Relaxed crystal structures

Sc5In (Cmmm), relaxed in r2SCAN:
{"group": "Cmmm", "cell": {"a": 4.555, "b": 14.014, "c": 4.485}, "sites": [["Sc", "2a", 0, 0, 0], ["Sc", "4i", 0, 0.3324, 0], ["Sc", "4j", 0, 0.161, 0.5], ["In", "2c", 0.5, 0, 0.5]]}
